Relaxed crystal structures

MgZnSnO4 (P4322), relaxed in r2SCAN:
{"group": "P4_322", "cell": {"a": 6.098, "c": 8.622}, "sites": [["Mg", "4a", 0, 0.232, 0], ["Sn", "4b", 0.5, 0.2333, 0], ["Zn", "4c", 0.2504, 0.2504, 0.625], ["O", "8d", 0.9881, 0.2522, 0.7587], ["O", "8d", 0.5237, 0.2539, 0.7594]]}
